Relaxed structures from a DFT study of the aqueous equilibrium C3H6NO3⁻ ⇌ C3H5NO3²⁻ + H⁺; ligand, in any protonation state: L-serinate

They can include metastable forms and fragments. Learned potentials proposed many of the starting structures.

A dissolved species (3 C, 5 H, 1 N and 3 O atoms, charge -2, singlet), relaxed in B3LYP-D4 in a continuum of water:
12
pbc="F F F"
N 1.367 -0.726 -0.058
C -0.012 -0.317 -0.318
C -0.828 -0.365 1.005
O -0.375 0.499 1.982
C -0.178 1.069 -0.983
O -1.313 1.322 -1.489
O 0.795 1.875 -0.981
H 1.753 -0.133 0.68
H 1.949 -0.558 -0.88
H -0.472 -1.046 -1.008
H -0.795 -1.437 1.331
H -1.892 -0.182 0.719

A dissolved species (3 C, 5 H, 1 N and 3 O atoms, charge -2, singlet), relaxed in B3LYP-D4 in a continuum of water:
12
pbc="F F F"
N -0.168 1.555 -0.134
C 0.409 0.208 -0.164
C -0.001 -0.656 1.072
O 0.332 -0.078 2.28
C 0.036 -0.538 -1.45
O -1.074 -0.273 -1.997
O 0.842 -1.424 -1.862
H -0.084 1.911 0.822
H -1.171 1.486 -0.322
H 1.509 0.302 -0.137
H -1.104 -0.834 0.969
H 0.472 -1.659 0.925

A dissolved species with 12 outer waters (3 C, 29 H, 1 N and 15 O atoms, charge -2, singlet), relaxed in B3LYP-D4 in a continuum of water:
48
pbc="F F F"
N 0.609 2.149 -0.017
C 0.809 0.703 -0.152
C 0.315 -0.101 1.076
O 0.954 0.315 2.249
C 0.155 0.16 -1.421
O -0.854 0.762 -1.888
O 0.639 -0.906 -1.905
H 0.82 2.424 0.945
H -0.373 2.381 -0.183
H 1.887 0.516 -0.24
H -0.784 0.025 1.156
H 0.501 -1.175 0.871
O 3.489 0.834 2.069
H 2.487 0.632 2.124
H 3.613 1.644 2.584
O -4.89 0.312 -2.509
H -4.348 0.364 -1.68
H -5.458 -0.465 -2.388
O 4.364 1.157 -0.539
H 4.055 1.067 0.395
H 3.791 1.862 -0.922
O -2.669 -2.286 -0.1
H -2.247 -2.458 -0.982
H -3.444 -2.866 -0.075
O 0.65 -1.483 4.051
H -0.039 -1.155 4.648
H 0.767 -0.745 3.343
O -1.438 -2.588 -2.535
H -1.947 -1.956 -3.091
H -0.62 -2.069 -2.339
O 2.606 3.07 -1.602
H 1.805 2.833 -1.028
H 2.829 3.981 -1.363
O -2.47 -0.326 -3.841
H -1.851 0.093 -3.192
H -3.362 -0.125 -3.482
O -0.378 2.173 3.49
H -0.655 2.809 2.815
H 0.146 1.466 2.981
O -0.274 -3.612 2.597
H 0.052 -2.858 3.153
H -0.222 -4.385 3.177
O -3.189 0.426 -0.368
H -2.368 0.678 -0.845
H -3.058 -0.538 -0.198
O 3.417 -1.221 -1.745
H 2.437 -1.125 -1.764
H 3.742 -0.391 -1.329

A dissolved species with 12 outer waters (3 C, 29 H, 1 N and 15 O atoms, charge -2, singlet), relaxed in B3LYP-D4 in a continuum of water:
48
pbc="F F F"
N -0.298 2.026 0.086
C 0.386 0.891 -0.539
C 0.294 -0.426 0.29
O 0.465 -0.184 1.654
C -0.144 0.601 -1.938
O -1.374 0.798 -2.162
O 0.671 0.111 -2.774
H -0.26 1.9 1.101
H -1.286 2.032 -0.171
H 1.449 1.145 -0.622
H -0.69 -0.9 0.1
H 1.063 -1.117 -0.111
O 3.423 0.535 -2.351
H 2.46 0.375 -2.473
H 3.486 1.118 -1.562
O -3.277 -0.014 -0.185
H -3.447 -0.917 -0.536
H -2.613 0.346 -0.813
O 1.459 3.981 -0.584
H 1.388 4.727 0.029
H 0.715 3.346 -0.317
O -2.6 -1.132 -3.663
H -2.204 -0.372 -3.168
H -1.819 -1.499 -4.133
O 0.716 -2.351 3.08
H -0.174 -2.452 3.474
H 0.617 -1.531 2.489
O 2.996 -1.116 4.134
H 2.984 -0.357 3.51
H 2.186 -1.619 3.89
O -2.065 -0.02 2.389
H -1.081 -0.028 2.165
H -2.514 -0.047 1.515
O 2.667 0.983 2.227
H 1.765 0.54 1.979
H 2.428 1.75 2.769
O -0.04 -1.689 -4.672
H 0.228 -0.981 -4.028
H 0.105 -1.299 -5.547
O -3.534 -2.489 -1.49
H -3.208 -2.084 -2.335
H -4.443 -2.767 -1.678
O 3.626 2.26 -0.09
H 2.912 2.918 -0.26
H 3.32 1.779 0.716
O -2.054 -2.292 3.881
H -2.538 -2.991 3.418
H -2.147 -1.488 3.303

A dissolved species with 12 outer waters (3 C, 29 H, 1 N and 15 O atoms, charge -2, singlet), relaxed in B3LYP-D4 in a continuum of water:
48
pbc="F F F"
N -1.072 1.28 -0.734
C -0.128 0.163 -0.843
C -0.433 -0.996 0.14
O -0.36 -0.597 1.481
C -0.083 -0.391 -2.27
O -1.083 -0.209 -3.02
O 0.952 -1.04 -2.599
H -1.222 1.5 0.251
H -1.98 0.995 -1.109
H 0.879 0.538 -0.606
H -1.444 -1.386 -0.105
H 0.285 -1.813 -0.071
O -1.361 3.24 2.6
H -0.509 2.762 2.408
H -1.506 3.81 1.83
O 1.909 -1.501 2.549
H 1.058 -1.16 2.134
H 1.609 -2.171 3.199
O -2.577 0.645 2.399
H -2.296 1.58 2.471
H -1.769 0.184 2.038
O -0.145 3.489 -2.001
H -0.511 2.683 -1.5
H -0.704 4.231 -1.727
O 2.809 0.747 3.746
H 2.516 -0.131 3.376
H 2.539 0.731 4.676
O -1.473 -1.215 -5.517
H -1.32 -0.846 -4.608
H -1.529 -0.437 -6.093
O -1.432 -2.526 2.9
H -1.031 -1.764 2.363
H -2.175 -2.132 3.381
O 0.814 1.757 2.014
H 1.507 1.552 2.677
H 0.401 0.87 1.799
O 0.715 -3.364 4.328
H -0.136 -3.084 3.9
H 0.677 -3.001 5.225
O 1.172 -2.175 -5.091
H 1.128 -1.778 -4.186
H 0.298 -1.933 -5.46
O -0.845 2.274 -4.419
H -0.959 1.385 -4.03
H -0.6 2.82 -3.638
O 3.169 -1.189 -1.022
H 2.353 -1.125 -1.58
H 3.893 -1.273 -1.659
